Relaxed surfaces of Zr3Al3N (Fd-3m)

Miller indices refer to the conventional cell with roughly a = 12.3 Å. A slab's termination, or an adsorbate's site, needn't be the most stable one. Unless it was free, the lattice is the bulk crystal's, which may come from another functional.

A (511) slab (60 Al, 20 N and 60 Zr atoms), relaxed in r2SCAN with the first 56 atoms held:
140
Lattice="8.67 0 0 -4.335 22.5254 0 0 0 27.5041" pbc="T T F"
Zr 6.503 4.371 11.514
Zr 0.565 19.479 11.771
Zr 3.77 19.479 11.771
Al 2.168 1.272 11.917
N 0 4.171 12.219
N 4.335 4.171 12.219
Al -2.168 15.434 12.219
N 2.168 15.434 12.219
Al 6.503 7.071 12.522
Zr 0.565 11.389 12.668
Zr 3.77 11.389 12.668
Zr 2.168 3.972 12.925
Zr 4.9 2.212 13.258
Zr 8.105 2.212 13.258
Al 6.503 9.886 13.318
Al -0.705 17.384 13.289
Al 5.04 17.384 13.289
Zr 2.168 21.891 13.283
Al 0 8.343 13.399
Al 4.335 8.343 13.399
Al -2.168 19.605 13.399
N 2.168 19.605 13.399
Al 2.168 6.799 13.48
Zr 0.565 14.473 13.54
Zr 3.77 14.473 13.54
Zr 2.168 17.32 13.515
Al -3.63 21.827 13.51
Al -0.705 21.827 13.51
Zr -2.168 12.714 13.873
Zr -0.565 5.296 14.13
Zr 4.9 5.296 14.13
Al 2.168 9.615 14.277
Al 2.168 1.251 14.579
N 6.503 1.251 14.579
N 0 12.514 14.579
N 4.335 12.514 14.579
Al -2.168 15.413 14.881
Zr 0.565 19.732 15.028
Zr 3.77 19.732 15.028
Zr 2.168 12.315 15.285
Al 0.705 3.202 15.648
Al 3.63 3.202 15.648
Zr 6.503 7.708 15.643
Zr -0.565 10.555 15.618
Zr 4.9 10.555 15.618
Al -2.168 18.229 15.678
Al 2.168 5.423 15.759
N 6.503 5.423 15.759
Al 2.168 15.142 15.84
Al 0 16.685 15.759
Al 4.335 16.685 15.759
Zr 4.9 0.29 15.9
Zr 8.105 0.29 15.9
Zr 6.503 3.137 15.875
Al 0.705 7.644 15.869
Al 3.63 7.644 15.869
Al 2.168 20.908 7.575
Al 2.168 13.005 7.834
Zr -0.548 17.348 8.084
Zr 4.883 17.348 8.084
Al 2.168 15.855 8.373
Al 5.11 0.585 8.477
Al 7.895 0.585 8.477
Al -0.732 5.208 8.645
Al 5.067 5.208 8.645
Zr 0.635 7.864 8.619
Zr 3.7 7.864 8.619
Zr 2.168 5.013 8.681
Al 0.099 14.275 8.749
Al 4.236 14.275 8.749
Al 6.503 2.961 8.777
Al -2.168 12.722 8.831
N 2.168 2.873 8.919
Zr -3.812 20.378 8.856
Zr -0.523 20.378 8.856
Zr 2.168 0.76 8.974
Zr 2.168 18.567 9.231
Zr 0.503 11.295 9.453
Zr 3.832 11.295 9.453
Al -2.168 15.491 9.484
Al 6.503 7 9.847
N 2.168 7.014 9.867
N -0.015 18.367 9.861
N 4.35 18.367 9.861
Al 2.168 21.272 10.163
Zr 0.483 3.006 10.304
Zr 3.852 3.006 10.304
Zr -2.168 18.176 10.636
Al -0.722 9.021 10.857
Al 5.057 9.021 10.857
Zr 2.168 13.546 10.941
Zr 0.561 16.394 10.922
Zr 3.774 16.394 10.922
Al 4.345 0.018 11.028
Al 8.66 0.018 11.028
Al 6.503 1.526 10.964
N 2.168 11.246 10.984
Al -2.168 11.316 11.127
Al -0.698 13.507 11.149
Al 5.033 13.507 11.149
Al -2.168 21.006 11.073
Zr 0.561 6.132 11.18
Zr 3.774 6.132 11.18
Zr 2.168 9.006 11.156
Zr -2.168 20.995 16.219
Zr -0.496 13.668 16.504
Zr 4.831 13.668 16.504
Al 2.168 17.921 16.825
N -0.011 20.853 16.947
N 4.346 20.853 16.947
N 6.503 9.693 16.983
Al 2.168 9.556 17.07
Al 2.168 1.221 17.324
Zr -0.503 5.491 17.399
Zr 4.838 5.491 17.399
Zr 2.168 20.736 17.516
N -2.168 13.773 17.88
Zr -2.168 16.004 17.9
Al -0.12 2.428 18.026
Al 4.455 2.428 18.026
Al 2.168 3.979 17.994
Al 2.168 13.649 18.001
Zr -0.579 18.816 18.028
Zr 4.914 18.816 18.028
Zr -2.168 11.667 18.128
Zr -0.579 8.698 18.21
Zr 4.914 8.698 18.21
Al 0.738 11.459 18.159
Al 3.597 11.459 18.159
Al 0.804 15.984 18.21
Al 3.531 15.984 18.21
Al 6.503 0.849 18.451
Zr 2.168 6.841 18.487
Zr -3.84 21.939 18.708
Zr -0.495 21.939 18.708
N -2.168 17.884 18.836
Al 6.503 3.693 19.023
N -0.074 6.849 19.099
N 4.409 6.849 19.099
Zr 6.503 6.544 19.708

A (211) slab (60 Al, 20 N and 60 Zr atoms), relaxed in r2SCAN with the first 47 atoms held:
140
Lattice="8.67 0 0 0 21.2372 0 0 0 26.8615" pbc="T T F"
N 2.168 3.54 11.853
Al 6.503 3.54 11.853
Al 6.503 7.986 11.853
Al 2.168 14.158 11.853
N 6.503 14.158 11.853
Al 6.503 20.33 11.853
Zr 2.168 5.733 12.506
Zr 2.168 11.042 12.506
Al 5.04 5.597 12.698
Al 7.965 5.597 12.698
Al 2.168 19.755 12.667
Zr 4.9 12.812 12.778
Zr 8.105 12.812 12.778
Zr 4.9 18.121 12.778
Zr 8.105 18.121 12.778
Al 0 0 13.104
Al 4.335 0 13.104
N 0 10.619 13.104
N 4.335 10.619 13.104
Zr 0.565 3.116 13.431
Zr 3.77 3.116 13.431
Zr 0.565 8.425 13.431
Zr 3.77 8.425 13.431
Al 6.503 1.482 13.542
Al 0.705 15.64 13.511
Al 3.63 15.64 13.511
Zr 6.503 10.195 13.703
Zr 6.503 15.504 13.703
Al 2.168 0.907 14.356
N 2.168 7.079 14.356
Al 6.503 7.079 14.356
Al 2.168 13.251 14.356
Al 2.168 17.698 14.356
N 6.503 17.698 14.356
Zr 6.503 3.963 15.008
Zr 6.503 19.891 15.008
Al 6.503 12.676 15.169
Al 0.705 19.755 15.201
Al 3.63 19.755 15.201
Zr 0.565 5.733 15.281
Zr 3.77 5.733 15.281
Zr 0.565 11.042 15.281
Zr 3.77 11.042 15.281
N 0 3.54 15.607
N 4.335 3.54 15.607
Al 0 14.158 15.607
Al 4.335 14.158 15.607
Zr 2.168 19.822 7.626
Al 5.071 19.8 7.632
Al 7.934 19.8 7.632
Zr 2.168 3.716 7.71
Al 2.168 12.774 7.717
Zr 4.841 5.598 7.902
Zr 8.164 5.598 7.902
Zr 4.76 11.107 7.947
Zr 8.245 11.107 7.947
N 4.376 3.444 8.068
N 8.629 3.444 8.068
Al 4.513 14.105 8.158
Al 8.492 14.105 8.158
Zr 0.556 1.301 8.45
Zr 3.779 1.301 8.45
Al 0.721 8.437 8.369
Al 3.614 8.437 8.369
Al 6.503 15.767 8.418
Zr 0.525 17.235 8.469
Zr 3.81 17.235 8.469
Zr 6.503 3.085 8.782
Zr 6.503 8.319 8.851
Al 2.168 6.161 9.138
Al 6.503 0.041 9.246
N 6.503 10.634 9.159
Al 2.168 15.018 9.317
N 2.168 21.221 9.323
Al 2.168 10.568 9.4
Zr 6.503 12.804 9.996
Zr 6.503 18.163 9.966
Al 6.503 5.588 10.128
Al 0.706 12.674 10.196
Al 3.629 12.674 10.196
Zr 0.551 3.985 10.322
Zr 3.784 3.985 10.322
Zr 0.558 19.914 10.309
Zr 3.777 19.914 10.309
Al 0.025 7.052 10.578
Al 4.31 7.052 10.578
N 0.014 17.698 10.566
N 4.321 17.698 10.566
Zr 4.895 10.18 10.889
Zr 8.11 10.18 10.889
Zr 4.911 15.506 10.921
Zr 8.094 15.506 10.921
Al 5.044 1.476 10.992
Al 7.961 1.476 10.992
Al 2.168 8.538 11.044
Zr 2.168 1.351 11.204
Zr 2.168 17.274 11.203
Zr 4.893 1.33 15.938
Zr 8.112 1.33 15.938
Zr 4.878 17.271 15.864
Zr 8.127 17.271 15.864
Al 5.042 8.574 15.998
Al 7.963 8.574 15.998
Al 2.168 15.683 16.012
Zr 2.168 3.125 16.138
Zr 2.168 8.436 16.184
Al 2.168 0.023 16.823
Al 6.503 10.666 16.797
Al 6.503 15.073 16.831
Al 6.503 6.201 16.86
N 2.168 10.623 16.905
N 6.503 21.2 16.927
Zr 2.168 18.146 17.506
Zr 2.168 12.856 17.614
Zr 4.873 3.915 17.832
Zr 8.132 3.915 17.832
Al 2.168 5.582 17.77
Zr 4.846 19.848 17.789
Zr 8.159 19.848 17.789
Al 5.104 12.79 17.88
Al 7.901 12.79 17.88
Al 0.086 7.119 18.039
Al 4.249 7.119 18.039
N 4.356 17.695 18.082
N 8.649 17.695 18.082
Zr 0.495 10.099 18.29
Zr 3.84 10.099 18.29
Al 6.503 8.532 18.432
Zr 0.5 15.506 18.351
Zr 3.835 15.506 18.351
Al 0.765 1.358 18.627
Al 3.57 1.358 18.627
Zr 6.503 1.38 18.635
Zr 6.503 17.354 18.553
N 2.168 14.483 18.91
N 6.503 3.376 18.96
Al 2.168 3.462 19.169
Al 2.168 8.067 19.326
Al 2.168 20.422 19.285
Al 6.503 14.633 19.423

A (311) slab (36 Al, 12 N and 36 Zr atoms), relaxed in r2SCAN with the first 31 atoms held:
84
Lattice="8.67 0 0 -4.335 14.3776 0 0 0 27.1652" pbc="T T F"
Al 2.168 6.307 12.098
Zr 0.565 10.968 12.05
Zr 3.77 10.968 12.05
Al 2.168 0.654 12.271
N 6.503 0.654 12.271
Al 0 7.842 12.271
Al 4.335 7.842 12.271
Al -2.168 9.378 12.445
Zr -0.565 4.717 12.492
Zr 4.9 4.717 12.492
Al 2.168 8.953 13.346
Zr 0.565 13.866 13.417
Zr 3.77 13.866 13.417
Zr -2.168 12.076 13.456
Al 0.705 2.402 13.646
Al 3.63 2.402 13.646
Zr 6.503 2.301 13.859
Al 2.168 4.575 14.12
N 6.503 4.575 14.12
N 0 11.764 14.12
N 4.335 11.764 14.12
Zr 6.503 6.848 14.381
Al 0.705 6.748 14.593
Al 3.63 6.748 14.593
Zr -0.565 9.661 14.823
Zr 4.9 9.661 14.823
Zr 2.168 11.451 14.783
Al 2.168 0.196 14.894
Zr -0.565 4.432 15.747
Zr 4.9 4.432 15.747
Al 2.168 14.149 15.795
Al 2.168 13.316 7.553
Zr 0.541 3.202 8.521
Zr 3.794 3.202 8.521
Al -2.168 12.937 8.515
Al 6.503 1.687 8.552
Al 6.503 6.761 8.572
Al 4.445 0.06 8.68
Al 8.56 0.06 8.68
Zr 0.481 11.446 8.904
Zr 3.854 11.446 8.904
Al 2.168 1.151 9.589
Zr 6.503 4.223 9.845
Zr 0.537 6.077 9.757
Zr 3.798 6.077 9.757
Al -0.7 8.797 9.757
Al 5.035 8.797 9.757
N 2.168 11.105 10.303
N 0.02 3.929 10.436
N 4.315 3.929 10.436
Zr 2.168 8.818 10.414
Al -2.168 11.063 10.457
Zr 2.168 13.401 10.708
Al -3.622 13.283 10.907
Al -0.713 13.283 10.907
Zr 4.899 1.809 11.145
Zr 8.106 1.809 11.145
Zr 2.168 3.608 11.164
Al 6.503 6.748 11.191
Al -0.026 1.32 15.96
Al 4.362 1.32 15.96
Al 2.168 2.836 16.092
N -2.168 8.542 16.065
Al 2.168 8.452 16.072
Zr -0.513 12.591 16.227
Zr 4.848 12.591 16.227
Zr 2.168 5.47 17.076
Zr -0.556 7.355 17.092
Zr 4.891 7.355 17.092
Al 6.503 2.427 17.226
Al 0.731 10.135 17.463
Al 3.604 10.135 17.463
Zr -2.168 10.319 17.494
N -2.168 12.473 17.582
Al 2.168 12.335 17.7
N 0.018 5.299 17.853
N 4.317 5.299 17.853
Zr 2.168 0.385 17.972
Al 5.139 0.259 18.266
Al 7.866 0.259 18.266
Zr 6.503 5.125 18.298
Zr 0.563 3.101 18.401
Zr 3.773 3.101 18.401
N 2.168 2.152 19.211

A (221) slab (60 Al, 20 N and 60 Zr atoms), relaxed in r2SCAN with the first 54 atoms held:
140
Lattice="8.67 0 0 0 26.0101 0 0 0 25.0736" pbc="T T F"
Zr 4.9 2.356 10.609
Zr 8.105 2.356 10.609
Al 0 7.225 10.587
Al 4.335 7.225 10.587
N 0 20.23 10.587
N 4.335 20.23 10.587
Zr 2.168 19.539 10.832
Al 2.168 14.432 11.085
Al 0.705 4.805 11.443
Al 3.63 4.805 11.443
Zr 6.503 5.026 11.365
Al 6.503 13.493 11.418
N 2.168 10.838 11.609
Al 6.503 10.838 11.609
Zr 0.565 22.209 11.587
Zr 3.77 22.209 11.587
N 2.168 23.843 11.609
Al 6.503 23.843 11.609
Zr 0.565 25.476 11.631
Zr 3.77 25.476 11.631
Al 6.503 8.182 11.801
Al 0.705 16.87 11.775
Al 3.63 16.87 11.775
Zr 6.503 16.649 11.854
Al 2.168 7.243 12.133
Zr 2.168 2.136 12.386
N 0 1.445 12.631
N 4.335 1.445 12.631
Al 0 14.45 12.631
Al 4.335 14.45 12.631
Zr 4.9 19.319 12.609
Zr 8.105 19.319 12.609
Zr 0.565 9.581 12.653
Zr 3.77 9.581 12.653
Zr 6.503 0.754 12.875
Al 6.503 21.657 13.129
Zr 2.168 12.252 13.408
Al 5.04 12.03 13.487
Al 7.965 12.03 13.487
Al 2.168 20.718 13.461
Zr 4.9 3.424 13.631
Zr 8.105 3.424 13.631
Al 2.168 5.058 13.653
N 6.503 5.058 13.653
Zr 4.9 6.691 13.675
Zr 8.105 6.691 13.675
Al 2.168 18.063 13.653
N 6.503 18.063 13.653
Al 2.168 15.407 13.844
Al 5.04 24.095 13.819
Al 7.965 24.095 13.819
Zr 2.168 23.874 13.897
Al 6.503 14.468 14.176
Zr 6.503 9.361 14.43
Al 6.503 9.748 7.346
N 2.168 9.474 7.483
Al 0.783 2.389 7.584
Al 3.552 2.389 7.584
Zr 0.502 8.015 7.645
Zr 3.833 8.015 7.645
Zr 0.617 11.111 7.659
Zr 3.718 11.111 7.659
Al 6.503 19.784 7.71
Al 6.503 22.255 7.656
Zr 6.503 2.149 7.901
N 2.168 22.243 7.943
Al 2.168 18.743 8.132
Zr 2.168 13.649 8.371
Zr 0.547 21.134 8.541
Zr 3.788 21.134 8.541
Al 4.358 0.092 8.6
Al 8.647 0.092 8.6
N 4.347 13.07 8.551
N 8.658 13.07 8.551
Zr 4.817 4.869 8.672
Zr 8.188 4.869 8.672
Al 6.503 7.245 8.785
Zr 6.503 12.327 8.888
Al 2.168 6.269 9.158
Al 5.104 23.638 9.343
Al 7.901 23.638 9.343
Zr 2.168 23.783 9.282
Al 2.168 16.518 9.391
N 6.503 3.592 9.489
N 6.503 16.556 9.525
Al 2.168 3.561 9.607
Zr 4.898 14.957 9.642
Zr 8.107 14.957 9.642
Zr 4.93 18.201 9.569
Zr 8.075 18.201 9.569
Al 2.168 0.942 9.726
Al 5.056 9.664 9.691
Al 7.949 9.664 9.691
Zr 2.168 9.406 9.858
Al 6.503 0.028 10.058
Zr 6.503 20.858 10.396
Zr 0.558 12.104 10.627
Zr 3.777 12.104 10.627
Al 0.025 21.665 14.624
Al 4.31 21.665 14.624
Zr 0.546 0.524 14.652
Zr 3.789 0.524 14.652
N 4.346 8.658 14.687
N 8.659 8.658 14.687
Zr 4.857 16.823 14.725
Zr 8.148 16.823 14.725
Zr 2.168 7.966 14.926
Al 2.168 2.875 15.21
Zr 6.503 19.55 15.277
Al 6.503 1.975 15.54
Zr 0.568 13.879 15.581
Zr 3.767 13.879 15.581
Al 6.503 25.357 15.637
Zr 0.602 10.629 15.71
Zr 3.733 10.629 15.71
Al 0.798 19.239 15.669
Al 3.537 19.239 15.669
N 2.168 12.275 15.758
Al 6.503 22.664 15.787
N 2.168 25.242 15.754
Zr 6.503 5.047 15.897
Al 0.745 5.319 15.941
Al 3.59 5.319 15.941
Al 6.503 12.363 15.9
Al 2.168 21.613 16.3
Zr 2.168 16.508 16.412
N 0.014 15.671 16.583
N 4.321 15.671 16.583
Zr 0.479 24.019 16.597
Zr 3.856 24.019 16.597
Al 0.006 2.862 16.664
Al 4.329 2.862 16.664
Zr 4.955 7.863 16.679
Zr 8.05 7.863 16.679
Zr 6.503 15.383 16.847
Al 6.503 10.101 17.261
Zr 2.168 0.672 17.353
Al 2.168 8.859 17.507
Al 5.102 0.506 17.654
Al 7.903 0.506 17.654

A (531) slab (60 Al, 20 N and 60 Zr atoms), relaxed in r2SCAN with the first 56 atoms held:
140
Lattice="15.0169 0 0 -2.5028 14.8069 0 0 0 25.3369" pbc="T T F"
Zr 10.936 0.91 10.747
Zr 0.925 4.571 10.725
N 1.251 0.212 10.849
N 8.76 0.212 10.849
Al 5.85 4.384 10.777
Al 0 7.615 10.849
N 7.508 7.615 10.849
Al 9.167 10.846 10.92
Zr -0.925 10.659 10.973
Zr 4.081 14.32 10.95
Zr 8.434 5.564 11.265
Zr 14.092 0.505 11.491
Zr 8.161 2.318 11.513
Al 13.359 5.621 11.451
Al 2.503 7.181 11.645
Al 11.701 12.131 11.619
Zr 1.85 12.066 11.739
Al 5.006 2.115 11.885
N 12.514 2.115 11.885
Al 3.754 9.519 11.885
Al 11.263 9.519 11.885
Zr 5.658 6.971 12.031
Al 5.006 11.856 12.125
Al 10.825 6.906 12.15
Zr 1.85 1.913 12.257
Zr 10.936 3.725 12.279
Al 9.167 13.416 12.319
Zr -0.925 13.473 12.505
Zr 3.428 4.718 12.819
Al 13.359 8.191 12.85
Zr 8.434 8.379 12.797
N 1.251 4.019 12.921
N 8.76 4.019 12.921
N 0 11.422 12.921
Al 7.508 11.422 12.921
Zr 14.092 3.32 13.023
Zr 6.583 14.466 13.045
Al 1.658 14.654 12.992
Zr 0.925 9.371 13.338
Al 5.85 9.429 13.523
Zr 6.583 4.313 13.563
Zr 0.653 6.125 13.585
Al 6.695 1.132 13.692
Al 10.011 10.989 13.718
Zr 11.862 1.067 13.811
N 5.006 5.923 13.957
Al 12.514 5.923 13.957
Al 3.754 13.326 13.957
Al 11.263 13.326 13.957
Zr 13.167 10.779 14.104
Al 0 0.857 14.197
Al 3.316 10.714 14.223
Zr 9.359 5.72 14.329
Al 4.161 2.417 14.391
Zr 3.428 7.533 14.352
Zr 9.086 2.474 14.577
Al 0.057 14.409 7.477
Al 3.55 1.911 7.736
Al 2.33 9.722 7.699
Zr 1.944 4.422 7.84
Al 11.252 1.779 7.86
Al 8.381 14.061 7.95
Al 4.992 4.168 8.049
Zr 2.96 14.096 8
N 9.863 9.757 8.139
Al 9.128 5.723 8.229
Zr 8.244 10.995 8.189
Zr -0.507 9.19 8.302
Al 13.373 0.508 8.607
Zr -0.941 5.869 8.607
Al 1.617 7.205 8.638
Zr 8.516 0.786 8.739
N 0.098 3.858 8.681
N -1.303 11.21 8.733
Zr 0.844 11.951 8.742
Al 7.546 3.799 8.89
Zr 6.592 6.698 9.027
Zr 11.565 10.523 9.04
N 6.282 11.205 9.022
Zr 0.932 1.769 9.187
Al 5.82 1.792 9.282
Zr 4.188 11.465 9.349
Al 4.117 8.404 9.383
Zr -1.868 13.289 9.415
Al 10.022 3.321 9.497
Zr 9.397 8.295 9.557
Al 10.062 13.107 9.717
Al 11.272 5.581 9.782
N 2.509 13.098 9.809
Zr 13.228 3.162 9.896
Al 3.719 5.74 9.866
Al 12.503 7.992 9.931
Al 3.314 3.1 10.086
Al 1.65 9.612 10.243
Zr 6.883 12.927 10.188
Zr 0.883 14.742 10.239
Zr 6.547 9.647 10.467
Zr 0.946 12.231 14.836
Al 2.508 0.388 15.001
N 10.02 0.433 15.017
N 8.771 7.799 14.998
Zr 11.018 8.552 14.964
Al 5.857 12.024 14.992
Zr 1.538 3.373 15.131
Al 11.679 3.666 15.099
Zr 6.555 7.152 15.141
N 1.256 7.759 15.091
Zr 8.508 13.188 15.366
Zr -0.919 8.053 15.642
Zr 8.158 9.909 15.632
Zr 4.402 4.863 15.808
Al -1.717 13.198 15.766
Al 14.121 4.987 15.873
Al 5.041 0.014 15.98
Al 13.748 2.32 15.959
N 12.559 9.743 16.02
Al 6.274 2.461 16.053
Al 4.962 9.759 16.09
Zr 5.632 14.609 16.191
Al 7.469 4.778 16.397
Zr 1.882 9.501 16.377
Zr 10.881 11.355 16.373
Al 10.899 14.485 16.392
Al 11.752 6.187 16.547
Zr 1.753 6.108 16.579
Zr 3.42 12.24 16.728
Zr 10.904 1.22 16.803
N 2.667 4.135 16.897
N 8.764 11.615 16.87
Al 0.847 0.879 17.024
Al 9.973 4.299 16.971
Zr 9.084 7.231 17.002
Zr -0.786 10.759 16.972
N 1.316 11.574 17.117
Al 4.204 7.55 17.235
Zr 3.384 2.213 17.256
Zr 0.518 13.576 17.494
Al 8.41 2.357 17.63
Zr 6.895 11.821 17.622
Al 6.584 8.721 17.791

A (331) slab (48 Al, 16 N and 48 Zr atoms), relaxed in r2SCAN with the first 43 atoms held:
112
Lattice="8.67 0 0 4.335 18.8959 0 0 0 25.9454" pbc="T T F"
Zr 6.503 4.692 11.046
Zr 3.77 11.805 11.016
Zr 9.235 11.805 11.016
Al 3.63 4.463 11.1
Al 9.375 4.463 11.1
Zr 2.168 1.708 11.75
Al 6.503 7.782 11.821
Al 10.838 14.073 11.786
N 4.335 0.995 11.918
N 8.67 0.995 11.918
Al 6.503 10.442 11.918
N 10.838 10.442 11.918
Al 2.168 6.812 12.05
Al 6.503 13.103 12.015
Zr 6.503 0.281 12.086
Al 9.375 16.422 12.735
Al 12.301 16.422 12.735
Zr 3.77 9.08 12.82
Zr 9.235 9.08 12.82
Zr 6.503 16.193 12.789
Zr 4.9 2.854 13.126
Zr 8.105 2.854 13.126
Al 2.168 4.475 13.324
N 6.503 4.475 13.324
Al 4.335 13.923 13.324
Al 8.67 13.923 13.324
Zr 4.9 6.097 13.523
Zr 8.105 6.097 13.523
Zr 4.9 18.766 13.829
Zr 8.105 18.766 13.829
Al 5.04 11.425 13.913
Al 7.965 11.425 13.913
Zr 10.838 11.654 13.859
Al 2.168 2.138 14.599
Zr 6.503 8.67 14.563
Al 10.838 14.744 14.634
N 4.335 7.956 14.731
N 8.67 7.956 14.731
N 6.503 17.404 14.731
Al 10.838 17.404 14.731
Al 6.503 1.169 14.828
Zr 2.168 7.242 14.899
Al 6.503 13.774 14.863
Al 6.503 9.789 7.532
Zr 3.839 8.032 7.657
Zr 9.166 8.032 7.657
N 10.838 9.482 7.654
Al 4.44 18.786 7.851
Al 8.565 18.786 7.851
Zr 3.706 11.116 7.988
Zr 9.299 11.116 7.988
Al 9.464 16.376 8.161
Al 12.211 16.376 8.161
Zr 4.832 4.822 8.421
Zr 8.173 4.822 8.421
Zr 6.503 16.737 8.368
Al 6.503 7.153 8.697
Zr 10.838 13.68 8.915
Al 2.168 0.764 9.016
N 6.503 3.536 9.04
Al 2.168 6.107 8.955
Al 2.168 3.368 9.076
N 4.308 12.898 9.114
N 8.697 12.898 9.114
Al 10.838 18.692 9.131
Zr 6.503 12.232 9.318
Al 5.067 9.476 9.866
Al 7.938 9.476 9.866
Zr 4.921 2.124 9.953
Zr 8.084 2.124 9.953
Zr 2.168 9.202 10.002
Zr 4.877 14.741 10.251
Zr 8.128 14.741 10.251
Al 4.341 6.965 10.449
Al 8.664 6.965 10.449
N 6.503 16.426 10.48
Al 10.838 16.411 10.483
Zr 4.899 18.022 10.768
Zr 8.106 18.022 10.768
Zr 6.503 4.166 15.583
Al 3.609 4.499 15.571
Al 9.396 4.499 15.571
Zr 4.872 16.06 15.656
Zr 8.133 16.06 15.656
Zr 3.785 9.789 15.94
Zr 9.22 9.789 15.94
Al 4.357 1.978 16.063
Al 8.648 1.978 16.063
N 10.838 11.405 16.145
Al 6.503 11.474 16.126
Zr 3.803 13.061 16.359
Zr 9.202 13.061 16.359
Zr 6.503 18.745 16.499
Zr 4.943 6.782 16.64
Zr 8.062 6.782 16.64
Al 9.47 18.364 16.861
Al 12.205 18.364 16.861
N 4.331 14.86 17.334
N 8.674 14.86 17.334
Zr 10.838 15.57 17.337
Al 2.168 2.886 17.351
Al 6.503 9.226 17.453
N 6.503 5.35 17.627
Al 2.168 5.611 17.617
Al 2.168 8.211 17.652
Zr 6.503 14.231 17.652
Al 6.503 1.74 17.756
Zr 4.851 4.047 18.16
Zr 8.154 4.047 18.16
Zr 10.838 11.119 18.206
Al 5.168 11.448 18.372
Al 7.837 11.448 18.372

A (531) slab (60 Al, 20 N and 60 Zr atoms), relaxed in r2SCAN with the first 55 atoms held:
140
Lattice="15.0169 0 0 -2.5028 14.8069 0 0 0 25.1768" pbc="T T F"
Zr 6.583 9.666 10.626
Zr 10.936 0.91 10.941
Zr 0.925 4.571 10.919
N 1.251 0.212 11.043
N 8.76 0.212 11.043
Al 5.85 4.384 10.971
Al 0 7.615 11.043
N 7.508 7.615 11.043
Al 9.167 10.846 11.114
Zr 4.081 14.32 11.144
Zr -0.925 10.659 11.167
Zr 8.434 5.564 11.459
Al 13.359 5.621 11.645
Zr 14.092 0.505 11.685
Zr 8.161 2.318 11.707
Al 2.503 7.181 11.839
Al 11.701 12.131 11.813
Zr 1.85 12.066 11.933
Al 5.006 2.115 12.079
N 12.514 2.115 12.079
Al 3.754 9.519 12.079
Al 11.263 9.519 12.079
Zr 5.658 6.971 12.225
Al 10.825 6.906 12.345
Al 5.006 11.856 12.319
Zr 1.85 1.913 12.451
Zr 10.936 3.725 12.473
Al 9.167 13.416 12.513
Zr -0.925 13.473 12.699
Zr 3.428 4.718 13.014
Al 13.359 8.191 13.044
Zr 8.434 8.379 12.991
N 1.251 4.019 13.115
N 8.76 4.019 13.115
N 0 11.422 13.115
Al 7.508 11.422 13.115
Zr 14.092 3.32 13.217
Zr 6.583 14.466 13.239
Al 1.658 14.654 13.187
Zr 0.925 9.371 13.532
Al 5.85 9.429 13.718
Zr 6.583 4.313 13.757
Zr 0.653 6.125 13.78
Al 6.695 1.132 13.886
Al 10.011 10.989 13.912
Zr 11.862 1.067 14.005
N 5.006 5.923 14.152
Al 12.514 5.923 14.152
Al 3.754 13.326 14.152
Al 11.263 13.326 14.152
Zr 13.167 10.779 14.298
Al 0 0.857 14.391
Al 3.316 10.714 14.417
Zr 9.359 5.72 14.523
Zr 3.428 7.533 14.546
Al 10.728 12.905 7.571
Al 11.59 4.584 7.658
Zr 11.353 7.73 7.671
Zr 5.71 9.672 7.733
Al 0.067 14.405 7.661
Al 3.553 1.908 7.944
Al 2.498 9.773 7.857
Al 11.244 1.888 8.027
Zr 1.963 4.428 8.039
Al 8.379 14.082 8.039
N 10.135 9.35 8.132
Al 4.998 4.17 8.236
Zr 2.983 14.123 8.188
Al 9.214 5.778 8.277
Zr 8.605 10.824 8.279
Zr -0.606 9.152 8.425
Zr -0.956 5.858 8.733
Al 13.35 0.505 8.795
Al 1.63 7.213 8.823
Zr 8.519 0.789 8.934
N 0.114 3.857 8.875
N 6.269 11.146 8.923
Zr 0.856 11.956 8.924
N -1.235 11.193 8.967
Al 7.559 3.832 9.061
Zr 11.603 10.593 9.135
Zr 6.537 6.696 9.196
Zr 0.947 1.784 9.4
Al 5.825 1.805 9.487
Zr -1.897 13.303 9.55
Al 4.122 8.358 9.634
Zr 4.077 11.495 9.634
Al 10.017 3.37 9.736
Zr 9.373 8.221 9.893
Zr 13.192 3.165 10.036
Al 11.242 5.696 10.025
N 2.491 13.118 10.002
Al 9.968 13.159 10.03
Al 3.721 5.713 10.086
Al 12.538 8.041 10.192
Zr 6.831 12.865 10.247
Al 3.319 3.099 10.288
Al 1.668 9.614 10.397
Zr 0.892 14.739 10.432
Al 4.201 2.391 14.593
Zr 9.068 2.526 14.78
Zr 0.975 12.238 15.043
Al 2.494 0.428 15.14
N 8.75 7.839 15.222
Zr 11.018 8.572 15.186
N 10.012 0.477 15.251
Zr 1.542 3.35 15.301
Al 11.65 3.69 15.301
Zr 6.556 7.154 15.271
N 1.237 7.708 15.257
Al 5.826 12 15.269
Zr 8.481 13.159 15.686
Zr -0.924 8.03 15.834
Zr 8.133 9.994 15.886
Al -1.728 13.26 15.939
Al 5.088 0.005 16.045
Zr 4.455 4.841 16.033
Al 13.709 2.324 16.109
Al 14.102 4.975 16.068
N 12.656 9.741 16.24
Zr 5.593 14.713 16.196
Al 6.328 2.441 16.278
Al 4.977 9.626 16.304
Zr 1.925 9.375 16.521
Al 7.452 4.815 16.558
Zr 10.994 11.357 16.564
Al 10.916 14.49 16.61
Al 11.699 6.144 16.727
Zr 1.747 6.032 16.771
N 9.002 11.531 16.862
Zr 10.979 1.252 16.957
Zr 3.346 12.127 16.961
N 2.683 4.081 17.101
N 1.388 11.441 17.104
Al 0.787 0.943 17.168
Al 9.885 4.232 17.178
Zr 9.082 7.174 17.154
Zr -0.671 10.782 17.16
Al 4.132 7.443 17.339
Zr 3.391 2.206 17.405
